Relaxed structures from a DFT study of Sn on In's site in InGaAs2 (P-4m2); In and Ga in alternate (001) planes (the real alloy is mostly random)

They can include metastable forms, forms that only their symmetry keeps from distorting, and reference structures, such as a clean host or a free molecule. Many lattices were held, and may come from another functional. Learned potentials proposed many of the starting structures, and made any amorphous part.

A supercell with the defect (108 As, 54 Ga, 53 In and 1 Sn atoms, charge +1), relaxed in r2SCAN:
216
Lattice="12.459 -12.459 0 12.459 12.459 0 0 0 17.7673" pbc="T T T"
In 8.309 -8.3 0
In 12.459 -8.304 -0.001
In 16.61 -8.3 0
In 4.176 -4.15 0.031
In 8.304 -4.15 0.001
In 12.459 -4.15 -0.001
In 16.614 -4.15 0.001
In 20.742 -4.15 0.03
In 4.165 0.015 0
In 8.308 0 -0.001
In 16.61 0 0
In 20.753 0.015 0
In 8.295 4.144 -0.001
In 16.624 4.144 -0.001
Sn 12.459 8.31 0.001
As 12.459 -10.385 1.611
As 8.31 -6.226 1.608
As 12.459 -6.228 1.608
As 16.608 -6.226 1.608
As 4.167 -2.063 1.608
As 8.31 -2.074 1.608
As 12.459 -2.07 1.607
As 16.609 -2.074 1.608
As 20.751 -2.063 1.608
As 4.155 2.084 1.609
As 8.304 2.075 1.609
As 12.459 2.086 1.609
As 16.614 2.075 1.609
As 20.763 2.084 1.609
As 8.292 6.221 1.608
As 12.459 6.228 1.592
As 16.627 6.221 1.608
As 12.459 10.39 1.595
Ga 6.244 -6.233 2.969
Ga 10.385 -6.232 2.962
Ga 14.533 -6.232 2.962
Ga 18.675 -6.233 2.969
Ga 2.109 -2.091 2.968
Ga 6.244 -2.077 2.969
Ga 10.385 -2.079 2.962
Ga 14.533 -2.079 2.962
Ga 18.675 -2.077 2.969
Ga 22.809 -2.091 2.969
Ga 2.08 2.075 2.96
Ga 6.23 2.074 2.964
Ga 10.38 2.074 2.959
Ga 14.539 2.074 2.959
Ga 18.689 2.074 2.964
Ga 22.838 2.075 2.96
Ga 10.35 6.242 2.967
Ga 14.568 6.242 2.967
As 10.383 -8.309 4.316
As 14.535 -8.309 4.316
As 6.234 -4.154 4.317
As 10.384 -4.154 4.315
As 14.534 -4.154 4.315
As 18.685 -4.154 4.317
As 2.069 -0.007 4.307
As 6.23 0 4.318
As 10.383 0.001 4.315
As 14.535 0.001 4.314
As 18.688 0 4.318
As 22.85 -0.008 4.308
As 6.228 4.15 4.318
As 10.391 4.159 4.306
As 14.527 4.159 4.306
As 18.689 4.15 4.318
As 10.381 8.305 4.325
As 14.538 8.305 4.325
In 8.307 -8.303 5.925
In 12.459 -8.302 5.924
In 16.611 -8.303 5.926
In 4.165 -4.15 5.931
In 8.311 -4.15 5.926
In 12.459 -4.15 5.924
In 16.607 -4.15 5.926
In 20.753 -4.15 5.931
In 0 0.002 5.927
In 4.151 -0.001 5.919
In 8.308 0.003 5.925
In 12.459 0.002 5.922
In 16.61 0.003 5.925
In 20.767 -0.001 5.919
In 8.309 4.16 5.918
In 12.459 4.157 5.925
In 16.609 4.16 5.918
In 12.459 8.309 5.934
As 12.459 -10.379 7.53
As 8.306 -6.227 7.532
As 12.459 -6.226 7.531
As 16.612 -6.227 7.532
As 4.152 -2.072 7.531
As 8.306 -2.073 7.531
As 12.459 -2.073 7.53
As 16.612 -2.073 7.531
As 20.766 -2.072 7.531
As 4.152 2.077 7.528
As 8.308 2.083 7.527
As 12.459 2.08 7.529
As 16.611 2.083 7.527
As 20.766 2.077 7.528
As 8.307 6.231 7.531
As 12.459 6.231 7.532
As 16.611 6.231 7.531
As 12.459 10.387 7.533
Ga 10.382 -10.384 8.882
Ga 10.383 -6.231 8.883
Ga 14.535 -6.231 8.883
Ga 2.077 -2.078 8.883
Ga 6.23 -2.078 8.884
Ga 10.383 -2.079 8.883
Ga 14.535 -2.079 8.883
Ga 18.688 -2.078 8.884
Ga 2.078 2.075 8.882
Ga 6.23 2.074 8.883
Ga 10.382 2.073 8.881
Ga 14.536 2.073 8.881
Ga 18.688 2.074 8.883
Ga 6.229 6.226 8.884
Ga 10.382 6.226 8.883
Ga 14.536 6.226 8.883
Ga 18.689 6.226 8.884
Ga 10.382 10.381 8.883
As 10.382 -8.307 10.236
As 14.536 -8.307 10.236
As 6.229 -4.155 10.238
As 10.382 -4.154 10.237
As 14.536 -4.154 10.237
As 18.69 -4.155 10.238
As 2.078 -0.002 10.236
As 6.226 -0.003 10.239
As 10.382 -0.002 10.235
As 14.536 -0.002 10.235
As 18.692 -0.003 10.24
As 22.84 -0.002 10.236
As 6.233 4.153 10.24
As 10.381 4.152 10.235
As 14.537 4.152 10.236
As 18.685 4.153 10.24
As 10.382 8.304 10.235
As 14.537 8.304 10.235
In 12.459 -12.444 11.836
In 8.306 -8.301 11.841
In 12.459 -8.298 11.84
In 16.613 -8.301 11.841
In 4.151 -4.15 11.841
In 8.307 -4.151 11.843
In 12.459 -4.151 11.842
In 16.612 -4.151 11.843
In 4.149 0 11.848
In 8.305 0 11.841
In 12.459 -0.003 11.84
In 16.613 0 11.841
In 20.769 0 11.848
In 12.459 4.142 11.835
In 8.31 4.157 11.848
In 16.608 4.157 11.848
In 8.308 8.309 11.841
In 12.459 8.308 11.833
As 4.154 2.08 13.45
As 8.304 2.077 13.449
As 12.459 2.074 13.449
As 16.614 2.077 13.449
As 20.764 2.08 13.449
As 12.459 6.229 13.441
As 12.459 10.387 13.442
As 12.459 -10.374 13.45
As 8.303 -6.226 13.453
As 12.459 -6.225 13.453
As 16.615 -6.226 13.453
As 4.145 -2.082 13.461
As 8.303 -2.074 13.452
As 12.459 -2.075 13.452
As 16.615 -2.075 13.452
As 20.773 -2.082 13.461
As 8.314 6.24 13.461
As 16.604 6.24 13.461
Ga 10.381 -10.371 14.797
Ga 14.537 -10.371 14.797
Ga 10.382 -6.229 14.804
Ga 14.536 -6.229 14.805
Ga 6.229 -2.076 14.807
Ga 10.382 -2.082 14.804
Ga 14.536 -2.083 14.804
Ga 18.689 -2.076 14.807
Ga 2.062 -2.046 14.799
Ga 22.856 -2.046 14.799
Ga 6.229 2.074 14.802
Ga 10.381 2.059 14.796
Ga 14.537 2.059 14.796
Ga 18.689 2.074 14.802
Ga 6.23 6.224 14.807
Ga 10.397 6.193 14.798
Ga 14.521 6.193 14.798
Ga 18.688 6.224 14.807
As 10.383 -8.304 16.16
As 14.535 -8.304 16.16
As 6.222 -4.155 16.158
As 10.38 -4.155 16.16
As 14.538 -4.155 16.161
As 18.697 -4.155 16.158
As 2.087 0.013 16.16
As 6.233 0 16.158
As 10.383 -0.006 16.159
As 14.536 -0.007 16.16
As 18.685 0 16.158
As 22.831 0.013 16.16
As 6.225 4.149 16.158
As 10.372 4.135 16.158
As 14.546 4.135 16.159
As 18.693 4.149 16.158
As 10.38 8.303 16.173
As 14.538 8.303 16.173
In 12.459 -12.432 17.738
In 12.459 4.131 17.736
In 12.459 0.004 17.765
